Relaxed point defects in RuPAs (P21/c)

Each is one defect in a periodic cell, named by the atoms that it adds and removes. Nearby atoms may have rearranged, and its site needn't be the most stable one. Unless it was free, the lattice is the bulk crystal's, which may come from another functional.

One Ru vacancy (As24P24Ru23, charge +2), loosely relaxed in r2SCAN:
71
Lattice="-9.2312 0 5.1154 0.3278 6.0513 -10.291 0.3278 -6.0513 -10.291" pbc="T T T"
P 0.546 0.804 -17.358
Ru -3.285 -0.03 -16.737
As -0.95 -0.742 -16.37
As -4.132 0.742 -14.577
P -0.999 2.213 -14.627
Ru -1.765 0.038 -14.172
As -2.542 -2.258 -13.778
P -5.763 -0.812 -13.837
P 0.39 -0.809 -13.703
P -2.615 0.801 -12.074
As 0.328 -3.816 -11.968
As -5.711 2.236 -11.981
As 0.345 2.265 -11.978
Ru -3.349 -3.068 -11.587
Ru -6.492 -0.044 -11.619
Ru -0.442 -0.037 -11.585
Ru -3.359 2.986 -11.596
As -4.178 -0.768 -11.252
P -7.243 -2.19 -11.139
P -1.207 -2.217 -11.131
P -1.212 3.859 -11.133
P -4.168 -3.852 -9.48
As -7.318 0.758 -9.472
P -4.206 2.202 -9.501
As -1.305 0.738 -9.435
As -1.061 -5.283 -9.263
Ru -8.073 -2.995 -9.023
Ru -2.021 -2.977 -9.003
Ru -4.956 0.031 -9.039
Ru -8.078 3.062 -9.031
Ru -2.04 3.067 -9.022
As -5.732 -2.255 -8.664
As 0.205 -2.162 -8.566
P -2.834 -0.824 -8.562
As 0.262 3.374 -8.611
As -5.73 3.794 -8.639
P -2.754 5.279 -8.528
P -5.77 0.81 -6.964
P -5.774 -5.282 -6.888
As -2.834 -3.798 -6.828
As -2.85 2.262 -6.827
Ru -3.626 -0.035 -6.452
Ru -6.539 -3.067 -6.45
Ru -0.498 -3.039 -6.449
Ru -6.531 2.974 -6.442
Ru -0.496 2.994 -6.418
As -7.338 -0.734 -6.108
P -4.368 -2.214 -5.989
As -1.287 -0.768 -6.011
P -4.377 3.843 -5.992
As -7.292 5.284 -5.835
P -7.342 -3.408 -4.401
P -7.23 2.138 -4.427
As -4.392 0.762 -4.251
P -1.325 2.2 -4.308
Ru -5.22 -2.99 -3.873
Ru -2.084 0.033 -3.858
Ru -8.154 0.1 -3.873
Ru -5.211 3.049 -3.893
As -2.855 -2.249 -3.478
P -5.954 -0.779 -3.378
P 0.085 -0.81 -3.336
P -8.962 0.79 -1.718
P -2.89 0.801 -1.723
As -6.017 2.271 -1.681
Ru -0.764 -0.051 -1.285
Ru -6.805 -0.029 -1.301
As -4.446 -0.761 -0.901
P -7.573 -2.212 -0.839
As -7.614 0.756 0.907
Ru -5.256 0.032 1.282

One Ru vacancy (As24P24Ru23, charge -2), loosely relaxed in r2SCAN:
71
Lattice="-9.2312 0 5.1154 0.3278 6.0513 -10.291 0.3278 -6.0513 -10.291" pbc="T T T"
P 0.514 0.785 -17.352
Ru -3.292 -0.036 -16.736
As -0.955 -0.762 -16.364
As -4.141 0.764 -14.577
P -0.997 2.216 -14.627
Ru -1.767 0.033 -14.161
P -5.793 -0.792 -13.87
As -2.56 -2.261 -13.777
P 0.391 -0.804 -13.695
P -2.608 0.798 -12.062
As 0.362 -3.805 -11.951
As -5.714 2.248 -12.01
As 0.351 2.266 -11.962
Ru -3.349 -3.069 -11.587
Ru -6.493 -0.039 -11.623
Ru -0.444 -0.037 -11.585
Ru -3.359 2.986 -11.591
As -4.182 -0.767 -11.25
P -7.254 -2.207 -11.161
P -1.197 -2.223 -11.121
P -1.196 3.845 -11.106
P -4.162 -3.844 -9.478
As -7.31 0.762 -9.474
P -4.193 2.216 -9.493
As -1.248 0.756 -9.402
As -1.058 -5.317 -9.231
Ru -8.073 -2.99 -9.034
Ru -2.009 -2.986 -9
Ru -4.952 0.035 -9.039
Ru -2.035 3.046 -9.008
Ru -8.074 3.063 -9.03
As -5.731 -2.263 -8.652
P -2.804 -0.817 -8.56
As -5.736 3.795 -8.622
P -2.754 5.253 -8.528
P -5.784 -5.259 -6.866
P -5.784 0.818 -6.945
As -2.837 -3.789 -6.829
As -2.84 2.26 -6.832
Ru -6.532 -3.04 -6.461
Ru -3.629 -0.034 -6.451
Ru -0.503 -3.049 -6.444
Ru -6.538 2.987 -6.434
Ru -0.492 2.981 -6.444
As -7.323 -0.754 -6.081
P -4.384 -2.208 -5.987
As -1.278 -0.764 -6.038
P -4.388 3.835 -5.985
As -7.283 5.308 -5.81
P -7.374 -3.787 -4.359
As -4.417 0.771 -4.255
P -7.391 2.195 -4.338
P -1.324 2.215 -4.33
Ru -5.213 -2.964 -3.886
Ru -8.126 0.032 -3.89
Ru -2.088 0.037 -3.87
Ru -5.23 3.052 -3.891
As -2.867 -2.259 -3.476
As -8.901 -2.244 -3.515
As -8.902 3.778 -3.524
P -5.972 -0.799 -3.409
P 0.079 -0.8 -3.343
P -8.962 0.807 -1.79
P -2.888 0.799 -1.727
As -6.023 2.266 -1.693
Ru -6.807 -0.03 -1.302
Ru -0.763 -0.042 -1.295
As -4.455 -0.76 -0.901
P -7.578 -2.216 -0.85
As -7.612 0.758 0.894
Ru -5.266 0.034 1.281

One Ru vacancy (As24P24Ru23, charge -1, atomic moments summing to 0.8 μB), loosely relaxed in r2SCAN:
71
Lattice="-9.2312 0 5.1154 0.3278 6.0513 -10.291 0.3278 -6.0513 -10.291" pbc="T T T"
P 0.526 0.787 -17.351
Ru -3.29 -0.035 -16.733
As -0.954 -0.759 -16.363
As -4.135 0.757 -14.577
P -0.998 2.214 -14.63
Ru -1.767 0.033 -14.168
As -2.556 -2.261 -13.778
P -5.787 -0.798 -13.847
P 0.392 -0.804 -13.694
P -2.608 0.8 -12.062
As 0.351 -3.806 -11.96
As -5.711 2.246 -12
As 0.346 2.266 -11.965
Ru -3.351 -3.067 -11.587
Ru -6.489 -0.038 -11.617
Ru -0.444 -0.036 -11.583
Ru -3.359 2.988 -11.592
P -7.246 -2.204 -11.153
As -4.178 -0.766 -11.246
P -1.201 -2.221 -11.122
P -1.199 3.849 -11.115
P -4.165 -3.846 -9.478
As -7.309 0.762 -9.47
P -4.192 2.213 -9.49
As -1.253 0.756 -9.404
As -1.063 -5.316 -9.245
Ru -8.074 -2.99 -9.033
Ru -2.012 -2.989 -9.002
Ru -4.951 0.034 -9.034
Ru -8.075 3.063 -9.031
Ru -2.03 3.056 -9.011
As -5.731 -2.261 -8.655
P -2.805 -0.818 -8.56
As -5.736 3.795 -8.622
P -2.758 5.257 -8.529
P -5.781 -5.262 -6.872
P -5.783 0.817 -6.945
As -2.837 -3.791 -6.831
As -2.839 2.261 -6.834
Ru -6.532 -3.05 -6.459
Ru -0.501 -3.049 -6.451
Ru -3.628 -0.033 -6.451
Ru -6.542 2.986 -6.429
Ru -0.49 2.99 -6.445
As -7.324 -0.754 -6.086
P -4.381 -2.207 -5.986
As -1.278 -0.762 -6.036
P -4.388 3.836 -5.984
As -7.295 5.308 -5.811
P -7.362 -3.734 -4.374
P -7.365 2.186 -4.353
As -4.414 0.768 -4.253
P -1.324 2.213 -4.329
Ru -5.215 -2.979 -3.884
Ru -8.126 0.034 -3.891
Ru -2.087 0.036 -3.869
Ru -5.23 3.051 -3.89
As -2.865 -2.258 -3.479
As -8.928 -2.238 -3.505
As -8.913 3.738 -3.522
P -5.968 -0.8 -3.404
P 0.081 -0.802 -3.345
P -8.961 0.808 -1.783
P -2.892 0.802 -1.729
As -6.022 2.264 -1.691
Ru -6.81 -0.034 -1.302
Ru -0.767 -0.041 -1.3
As -4.455 -0.761 -0.901
P -7.577 -2.218 -0.848
As -7.614 0.759 0.893
Ru -5.266 0.032 1.286

One As vacancy (As23P24Ru24, charge +1), loosely relaxed in r2SCAN:
71
Lattice="-9.2312 0 5.1154 0.3278 6.0513 -10.291 0.3278 -6.0513 -10.291" pbc="T T T"
Ru -3.306 -0.038 -16.737
As -0.965 -0.774 -16.337
P -0.983 2.219 -14.628
As -4.081 0.742 -14.545
Ru -7.809 0.105 -14.176
Ru -1.747 0.027 -14.146
As -2.542 -2.265 -13.778
P -5.647 -0.819 -13.671
P 0.4 -0.808 -13.665
As 0.327 -3.774 -11.951
P -8.641 0.809 -11.999
P -2.589 0.812 -12.049
As -5.716 2.28 -11.971
As 0.338 2.27 -11.968
Ru -3.368 -3.046 -11.626
Ru -6.492 -0.027 -11.596
Ru -0.438 -0.035 -11.557
Ru -3.354 2.996 -11.599
As -4.138 -0.755 -11.216
P -7.258 -2.206 -11.131
P -1.202 -2.212 -11.056
P -1.207 3.846 -11.114
P -4.202 -3.846 -9.512
P -4.179 2.214 -9.489
As -1.294 -5.255 -9.422
As -7.282 0.775 -9.397
As -1.252 0.77 -9.391
Ru -2.176 -2.999 -9.075
Ru -8.076 -2.986 -9.023
Ru -4.94 0.042 -9.03
Ru -8.05 3.078 -9.006
Ru -2.036 3.067 -9.009
As -5.734 -2.253 -8.653
As -5.724 3.796 -8.641
P -2.801 -0.815 -8.539
P -2.792 5.242 -8.547
P -5.777 -5.262 -6.946
As -2.814 -3.776 -6.855
P -5.777 0.81 -6.927
As -2.849 2.266 -6.825
Ru -6.543 -3.068 -6.447
Ru -3.633 -0.027 -6.439
Ru -6.548 2.985 -6.448
Ru -0.506 2.998 -6.432
Ru -0.5 -3.108 -6.306
As -1.283 -0.784 -6.078
As -7.329 -0.748 -6.075
As -7.349 5.277 -6.088
P -4.371 -2.21 -5.987
P -4.391 3.842 -5.983
P -7.143 -4.031 -4.472
P -7.371 2.207 -4.358
As -4.42 0.769 -4.263
P -1.32 2.214 -4.329
Ru -5.24 -2.993 -3.871
Ru -2.075 0.038 -3.876
Ru -8.099 0.126 -3.897
Ru -5.229 3.058 -3.88
As -2.858 -2.262 -3.489
As -8.931 3.785 -3.501
P -5.966 -0.782 -3.397
P 0.076 -0.804 -3.383
P -8.977 0.825 -1.79
P -2.93 0.822 -1.787
As -6.028 2.276 -1.684
Ru -6.836 -0.024 -1.328
Ru -0.772 -0.025 -1.279
P -7.604 -2.208 -0.861
As -4.473 -0.76 -0.932
As -7.625 0.768 0.868
Ru -5.275 0.028 1.248

One As vacancy (As23P24Ru24, charge +3), relaxed in r2SCAN:
71
Lattice="-9.2312 0 5.1154 0.3278 6.0513 -10.291 0.3278 -6.0513 -10.291" pbc="T T T"
Ru -3.308 -0.015 -16.73
As -0.961 -0.768 -16.332
P -0.965 2.213 -14.646
As -4.079 0.739 -14.529
Ru -7.802 0.097 -14.18
Ru -1.735 0.029 -14.142
As -2.543 -2.263 -13.792
P -5.645 -0.819 -13.665
P 0.405 -0.817 -13.658
As 0.332 -3.794 -11.955
P -8.636 0.798 -12.016
P -2.581 0.807 -12.041
As -5.719 2.27 -11.972
As 0.341 2.262 -11.966
Ru -3.37 -3.055 -11.612
Ru -6.49 -0.042 -11.596
Ru -3.353 2.99 -11.601
Ru -0.429 -0.059 -11.525
As -4.135 -0.756 -11.212
P -7.271 -2.214 -11.128
P -1.229 -2.234 -11.125
P -1.223 3.847 -11.108
P -4.159 -3.835 -9.507
P -4.178 2.214 -9.489
As -1.265 -5.239 -9.421
As -7.286 0.762 -9.394
As -1.26 0.773 -9.367
Ru -8.074 -2.994 -9.024
Ru -2.099 -2.958 -9.039
Ru -4.944 0.043 -9.031
Ru -8.063 3.07 -9.01
Ru -2.034 3.085 -9.017
As -5.729 -2.252 -8.651
As -5.715 3.8 -8.635
P -2.809 -0.796 -8.522
P -2.777 5.268 -8.544
P -5.782 -5.26 -6.949
P -5.786 0.812 -6.929
As -2.85 -3.786 -6.83
As -2.856 2.277 -6.828
Ru -6.55 2.987 -6.453
Ru -6.545 -3.066 -6.443
Ru -0.499 -3.106 -6.382
Ru -3.644 -0.015 -6.437
Ru -0.512 3.004 -6.427
As -1.294 -0.778 -6.093
As -7.325 -0.746 -6.066
As -7.35 5.276 -6.093
P -4.391 -2.19 -5.981
P -4.395 3.845 -5.992
P -7.135 -4.047 -4.477
P -7.372 2.239 -4.354
As -4.423 0.77 -4.261
P -1.32 2.206 -4.33
Ru -5.246 -2.992 -3.874
Ru -2.077 0.031 -3.883
Ru -8.11 0.157 -3.886
Ru -5.225 3.063 -3.879
As -2.859 -2.271 -3.501
As -8.934 3.797 -3.498
P -5.969 -0.782 -3.4
P 0.072 -0.807 -3.392
P -9.003 0.833 -1.791
P -2.936 0.807 -1.791
As -6.025 2.269 -1.685
Ru -6.867 -0.056 -1.348
Ru -0.77 -0.039 -1.281
As -4.476 -0.768 -0.935
P -7.584 -2.224 -0.8
As -7.626 0.762 0.863
Ru -5.263 0.032 1.243

One As vacancy (As23P24Ru24, charge -1), loosely relaxed in r2SCAN:
71
Lattice="-9.2312 0 5.1154 0.3278 6.0513 -10.291 0.3278 -6.0513 -10.291" pbc="T T T"
Ru -3.317 -0.037 -16.732
As -0.957 -0.754 -16.351
P -0.982 2.22 -14.649
As -4.082 0.741 -14.541
Ru -1.752 0.036 -14.157
Ru -7.773 0.057 -14.199
As -2.53 -2.26 -13.754
P -5.634 -0.826 -13.669
P 0.393 -0.805 -13.666
P -2.589 0.817 -12.055
P -8.65 0.853 -12.069
As -5.724 2.288 -11.971
As 0.336 2.274 -11.971
As 0.317 -3.764 -11.944
Ru -3.366 -3.05 -11.623
Ru -6.5 -0.018 -11.594
Ru -0.434 -0.02 -11.559
Ru -3.356 2.997 -11.598
As -4.136 -0.757 -11.204
P -7.256 -2.199 -11.124
P -1.209 3.851 -11.114
P -1.15 -2.21 -10.981
P -4.174 -3.831 -9.492
P -4.188 2.22 -9.485
As -1.254 -5.24 -9.392
As -7.29 0.776 -9.403
As -1.258 0.771 -9.394
Ru -8.085 -2.985 -9.019
Ru -2.128 -2.995 -9.033
Ru -4.946 0.041 -9.029
Ru -8.062 3.068 -8.995
Ru -2.035 3.07 -9.009
As -5.735 -2.266 -8.655
As -5.747 3.792 -8.659
P -2.781 -0.832 -8.532
P -2.789 5.254 -8.545
P -5.782 -5.26 -6.95
P -5.775 0.806 -6.924
As -2.832 -3.773 -6.838
As -2.843 2.266 -6.823
Ru -6.557 -3.064 -6.442
Ru -0.533 -3.085 -6.354
Ru -3.63 -0.03 -6.446
Ru -6.543 2.974 -6.444
Ru -0.501 3 -6.434
As -1.285 -0.794 -6.093
As -7.334 -0.75 -6.069
As -7.344 5.268 -6.103
P -4.378 -2.22 -5.992
P -4.39 3.836 -5.972
P -7.142 -4.049 -4.473
P -7.363 2.187 -4.353
As -4.422 0.765 -4.265
P -1.327 2.214 -4.325
Ru -5.247 -2.994 -3.868
Ru -2.083 0.038 -3.868
Ru -8.112 0.099 -3.892
Ru -5.227 3.052 -3.877
As -2.86 -2.27 -3.491
As -8.921 3.766 -3.505
P -5.976 -0.785 -3.396
P 0.065 -0.811 -3.391
P -8.976 0.823 -1.782
P -2.926 0.826 -1.779
As -6.021 2.277 -1.671
Ru -6.826 -0.014 -1.32
Ru -0.777 -0.021 -1.275
P -7.651 -2.205 -0.962
As -4.474 -0.755 -0.926
As -7.627 0.766 0.872
Ru -5.278 0.033 1.254

One As vacancy (As23P24Ru24, charge +2, atomic moments summing to 0.8 μB), relaxed in r2SCAN:
71
Lattice="-9.2312 0 5.1154 0.3278 6.0513 -10.291 0.3278 -6.0513 -10.291" pbc="T T T"
Ru -3.305 -0.029 -16.733
As -0.962 -0.771 -16.332
P -0.974 2.217 -14.639
As -4.08 0.74 -14.537
Ru -7.808 0.104 -14.179
Ru -1.742 0.029 -14.142
As -2.544 -2.263 -13.784
P -5.647 -0.819 -13.67
P 0.402 -0.811 -13.66
As 0.33 -3.786 -11.953
P -8.639 0.803 -12.007
P -2.584 0.811 -12.044
As -5.715 2.274 -11.971
As 0.34 2.265 -11.968
Ru -3.369 -3.049 -11.62
Ru -6.49 -0.035 -11.598
Ru -3.353 2.994 -11.598
Ru -0.431 -0.047 -11.538
As -4.136 -0.754 -11.215
P -7.264 -2.211 -11.128
P -1.214 -2.227 -11.091
P -1.214 3.845 -11.11
P -4.18 -3.84 -9.509
P -4.178 2.214 -9.488
As -1.283 -5.25 -9.424
As -7.285 0.768 -9.397
As -1.255 0.771 -9.379
Ru -2.137 -2.979 -9.058
Ru -8.076 -2.989 -9.022
Ru -4.944 0.043 -9.032
Ru -8.056 3.074 -9.007
Ru -2.035 3.076 -9.011
As -5.731 -2.253 -8.652
As -5.72 3.799 -8.638
P -2.807 -0.805 -8.533
P -2.787 5.254 -8.545
P -5.778 -5.261 -6.947
P -5.782 0.811 -6.928
As -2.831 -3.785 -6.843
As -2.852 2.271 -6.825
Ru -6.55 2.986 -6.451
Ru -6.543 -3.067 -6.445
Ru -3.638 -0.022 -6.441
Ru -0.507 3.002 -6.428
Ru -0.497 -3.106 -6.344
As -1.288 -0.781 -6.085
As -7.326 -0.748 -6.069
As -7.35 5.277 -6.091
P -4.38 -2.201 -5.984
P -4.393 3.842 -5.987
P -7.138 -4.038 -4.474
P -7.373 2.226 -4.357
As -4.423 0.77 -4.264
P -1.321 2.211 -4.328
Ru -5.242 -2.993 -3.872
Ru -2.078 0.035 -3.88
Ru -8.105 0.144 -3.89
Ru -5.228 3.06 -3.88
As -2.858 -2.266 -3.494
As -8.933 3.793 -3.498
P -5.967 -0.783 -3.399
P 0.074 -0.805 -3.389
P -8.991 0.83 -1.79
P -2.934 0.815 -1.79
As -6.025 2.272 -1.684
Ru -6.852 -0.04 -1.341
Ru -0.772 -0.033 -1.282
As -4.475 -0.763 -0.933
P -7.592 -2.218 -0.828
As -7.625 0.766 0.865
Ru -5.271 0.031 1.245

One P vacancy (As24P23Ru24, charge +1), relaxed in r2SCAN:
71
Lattice="-9.2312 0 5.1154 0.3278 6.0513 -10.291 0.3278 -6.0513 -10.291" pbc="T T T"
Ru -3.298 -0.034 -16.736
As -0.967 -0.772 -16.326
As -4.13 0.806 -14.57
P -0.995 2.202 -14.606
Ru -1.769 0.033 -14.151
Ru -7.844 -0.073 -14.149
As -2.548 -2.259 -13.774
P -5.651 -0.812 -13.711
P 0.384 -0.819 -13.693
P -8.645 0.771 -12.062
P -2.596 0.799 -12.045
As -5.713 2.268 -12.048
As 0.352 2.258 -11.966
Ru -3.346 -3.071 -11.59
Ru -6.487 -0.035 -11.619
Ru -0.432 -0.042 -11.574
Ru -3.351 2.968 -11.564
As -4.141 -0.767 -11.217
P -7.245 -2.216 -11.125
P -1.185 -2.231 -11.134
P -1.207 3.835 -11.13
P -4.193 -3.851 -9.505
P -4.186 2.214 -9.491
As -1.256 -5.31 -9.402
As -7.293 0.759 -9.43
As -1.247 0.777 -9.42
Ru -8.105 -3.001 -9.053
Ru -2.018 -2.991 -9.015
Ru -4.949 0.044 -9.042
Ru -8.078 3.056 -9.035
Ru -2.025 3.069 -9.013
As -5.734 -2.268 -8.674
P -2.81 -0.789 -8.552
As -5.731 3.783 -8.646
As 0.109 -2.075 -8.496
P -2.8 5.24 -8.539
P -5.773 -5.225 -6.922
P -5.775 0.814 -6.93
As -8.819 -3.782 -6.788
As -2.857 -3.79 -6.825
As -2.837 2.264 -6.827
Ru -6.5 -3.039 -6.612
Ru -3.624 -0.021 -6.45
Ru -6.53 2.985 -6.457
Ru -0.488 -3.061 -6.447
Ru -0.491 2.988 -6.442
As -7.314 -0.783 -6.134
As -7.323 5.282 -6.063
P -4.418 -2.215 -5.973
As -1.289 -0.742 -6.034
P -4.381 3.842 -5.986
P -7.346 2.214 -4.363
As -4.413 0.789 -4.268
P -1.317 2.203 -4.323
Ru -8.103 -0.019 -3.898
Ru -2.074 0.042 -3.859
Ru -5.207 3.064 -3.878
Ru -5.086 -2.912 -3.816
As -2.854 -2.263 -3.474
As -8.92 3.778 -3.502
P -5.897 -0.787 -3.361
P 0.077 -0.812 -3.378
P -8.947 0.819 -1.768
P -2.911 0.807 -1.76
As -6.023 2.268 -1.693
Ru -6.815 -0.031 -1.305
Ru -0.758 -0.043 -1.275
As -4.456 -0.774 -0.903
P -7.558 -2.216 -0.837
As -7.624 0.76 0.882
Ru -5.272 0.025 1.262

One P vacancy (As24P23Ru24, charge +3), relaxed in r2SCAN:
71
Lattice="-9.2312 0 5.1154 0.3278 6.0513 -10.291 0.3278 -6.0513 -10.291" pbc="T T T"
Ru -3.281 -0.048 -16.744
As -0.958 -0.773 -16.325
As -4.139 0.78 -14.587
P -1 2.205 -14.608
Ru -7.833 -0.1 -14.162
Ru -1.776 0.037 -14.151
As -2.55 -2.256 -13.776
P -5.644 -0.83 -13.732
P 0.389 -0.802 -13.693
P -8.653 0.775 -12.073
P -2.596 0.804 -12.052
As 0.374 -3.745 -11.95
As -5.677 2.29 -11.979
As 0.36 2.272 -11.965
Ru -6.498 -0.017 -11.66
Ru -3.345 -3.068 -11.587
Ru -0.432 -0.031 -11.575
Ru -3.354 2.975 -11.579
As -4.142 -0.762 -11.216
P -7.247 -2.207 -11.121
P -1.19 -2.203 -11.127
P -1.215 3.848 -11.128
P -4.191 -3.847 -9.494
P -4.18 2.21 -9.48
As -1.251 -5.308 -9.395
As -7.297 0.771 -9.437
As -1.248 0.78 -9.422
Ru -8.092 -2.988 -9.049
Ru -2.012 -2.988 -9.017
Ru -4.956 0.04 -9.036
Ru -8.081 3.066 -9.035
Ru -2.026 3.068 -9.015
As -5.745 -2.272 -8.644
P -2.807 -0.789 -8.558
As -5.728 3.782 -8.648
As 0.103 -2.057 -8.493
P -2.792 5.238 -8.543
P -5.739 -5.242 -6.928
P -5.786 0.792 -6.927
As -2.833 -3.806 -6.828
As -2.832 2.26 -6.826
Ru -6.487 -3.094 -6.529
Ru -0.486 -3.06 -6.453
Ru -3.623 -0.052 -6.454
Ru -6.525 2.97 -6.461
Ru -0.487 2.992 -6.431
As -7.324 -0.805 -6.104
As -7.307 5.283 -6.061
P -4.386 -2.195 -6.001
As -1.28 -0.741 -6.029
P -4.372 3.828 -5.988
P -7.341 2.206 -4.361
As -4.418 0.777 -4.264
P -1.32 2.2 -4.33
Ru -5.175 -2.939 -3.864
Ru -8.109 -0.008 -3.893
Ru -2.085 0.046 -3.857
Ru -5.205 3.052 -3.882
As -2.897 -2.264 -3.485
As -8.917 3.753 -3.505
P -5.915 -0.788 -3.369
P 0.073 -0.802 -3.366
P -8.946 0.82 -1.765
P -2.91 0.811 -1.755
As -6.011 2.278 -1.694
Ru -6.814 -0.023 -1.307
Ru -0.748 -0.023 -1.261
As -4.452 -0.764 -0.905
P -7.561 -2.198 -0.831
As -7.621 0.761 0.884
Ru -5.266 0.03 1.265

One P vacancy (As24P23Ru24, charge -3), loosely relaxed in r2SCAN:
71
Lattice="-9.2312 0 5.1154 0.3278 6.0513 -10.291 0.3278 -6.0513 -10.291" pbc="T T T"
Ru -3.302 -0.033 -16.73
As -0.964 -0.764 -16.331
As -4.145 0.813 -14.575
P -0.999 2.23 -14.625
Ru -1.768 0.041 -14.152
Ru -7.856 -0.035 -14.149
As -2.542 -2.258 -13.762
P -5.664 -0.806 -13.703
P 0.386 -0.813 -13.688
P -8.661 0.805 -12.073
P -2.593 0.818 -12.052
As -5.764 2.282 -12.109
As 0.351 2.259 -11.963
Ru -3.362 -3.056 -11.598
Ru -6.5 -0.035 -11.61
Ru -0.433 -0.035 -11.58
Ru -3.331 2.99 -11.542
As -4.143 -0.755 -11.205
P -7.249 -2.214 -11.125
P -1.179 -2.225 -11.091
P -1.2 3.834 -11.12
P -4.184 -3.827 -9.485
P -4.203 2.224 -9.511
As -1.264 -5.289 -9.387
As -7.292 0.772 -9.422
As -1.23 0.752 -9.389
Ru -8.098 -2.982 -9.077
Ru -2.055 -2.989 -9.002
Ru -4.949 0.044 -9.031
Ru -8.074 3.065 -9.011
Ru -2.024 3.066 -9.005
As -5.74 -2.258 -8.64
As -5.741 3.796 -8.646
P -2.789 -0.815 -8.541
P -2.802 5.241 -8.541
P -5.777 -5.202 -6.899
P -5.781 0.815 -6.922
As -2.847 -3.766 -6.817
As -2.843 2.268 -6.831
As -8.798 -3.775 -6.718
Ru -6.495 -3.025 -6.552
Ru -6.536 2.995 -6.452
Ru -0.506 -3.063 -6.428
Ru -3.621 -0.015 -6.447
Ru -0.501 2.997 -6.444
As -7.313 -0.781 -6.07
As -1.279 -0.771 -6.061
As -7.327 5.297 -6.061
P -4.399 -2.219 -5.976
P -4.385 3.843 -5.981
P -7.356 2.209 -4.356
As -4.429 0.774 -4.261
P -1.318 2.218 -4.309
Ru -5.112 -2.931 -3.867
Ru -8.111 0.033 -3.894
Ru -2.081 0.044 -3.864
Ru -5.218 3.069 -3.874
As -8.752 -2.503 -3.598
As -2.884 -2.258 -3.467
As -8.919 3.794 -3.505
P -5.965 -0.822 -3.414
P 0.063 -0.804 -3.386
P -8.962 0.801 -1.802
P -2.912 0.816 -1.765
As -6.027 2.262 -1.69
Ru -6.806 -0.03 -1.308
Ru -0.763 -0.032 -1.271
P -7.583 -2.223 -0.875
As -4.465 -0.766 -0.903
As -7.623 0.771 0.875
Ru -5.282 0.037 1.275

One P vacancy (As24P23Ru24, charge +2, atomic moments summing to 0.8 μB), relaxed in r2SCAN:
71
Lattice="-9.2312 0 5.1154 0.3278 6.0513 -10.291 0.3278 -6.0513 -10.291" pbc="T T T"
Ru -3.292 -0.04 -16.742
As -0.964 -0.772 -16.329
As -4.135 0.795 -14.58
P -0.998 2.203 -14.605
Ru -7.837 -0.086 -14.154
Ru -1.774 0.035 -14.155
As -2.55 -2.257 -13.776
P -5.647 -0.821 -13.72
P 0.385 -0.811 -13.695
P -8.651 0.775 -12.066
P -2.598 0.8 -12.051
As -5.696 2.28 -12.015
As 0.356 2.265 -11.966
Ru -3.347 -3.07 -11.589
Ru -6.495 -0.027 -11.639
Ru -0.435 -0.036 -11.577
Ru -3.35 2.97 -11.567
As -4.142 -0.766 -11.217
P -7.244 -2.213 -11.12
P -1.19 -2.216 -11.13
P -1.211 3.842 -11.127
P -4.192 -3.85 -9.501
P -4.181 2.212 -9.485
As -1.252 -5.309 -9.397
As -7.294 0.764 -9.432
As -1.248 0.779 -9.422
Ru -8.097 -2.995 -9.049
Ru -2.016 -2.989 -9.016
Ru -4.952 0.042 -9.04
Ru -8.078 3.059 -9.036
Ru -2.022 3.07 -9.01
As -5.737 -2.271 -8.655
P -2.808 -0.788 -8.554
As -5.729 3.781 -8.649
As 0.106 -2.068 -8.495
P -2.797 5.24 -8.543
P -5.759 -5.236 -6.929
P -5.78 0.804 -6.928
As -8.841 -3.76 -6.814
As -2.85 -3.796 -6.828
As -2.834 2.264 -6.824
Ru -6.495 -3.069 -6.571
Ru -3.623 -0.033 -6.451
Ru -6.53 2.978 -6.462
Ru -0.491 -3.059 -6.449
Ru -0.487 2.991 -6.433
As -7.32 -0.794 -6.123
As -7.314 5.281 -6.06
P -4.401 -2.201 -5.982
As -1.284 -0.74 -6.031
P -4.378 3.835 -5.988
P -7.342 2.208 -4.364
As -4.414 0.785 -4.264
P -1.318 2.201 -4.324
Ru -8.106 -0.016 -3.899
Ru -2.076 0.044 -3.857
Ru -5.206 3.059 -3.881
Ru -5.12 -2.923 -3.833
As -2.871 -2.262 -3.476
As -8.915 3.763 -3.501
P -5.905 -0.787 -3.366
P 0.077 -0.809 -3.37
P -8.948 0.82 -1.769
P -2.91 0.807 -1.757
As -6.017 2.272 -1.695
Ru -6.817 -0.028 -1.308
Ru -0.752 -0.033 -1.265
As -4.455 -0.771 -0.906
P -7.561 -2.208 -0.835
As -7.623 0.759 0.881
Ru -5.27 0.027 1.26
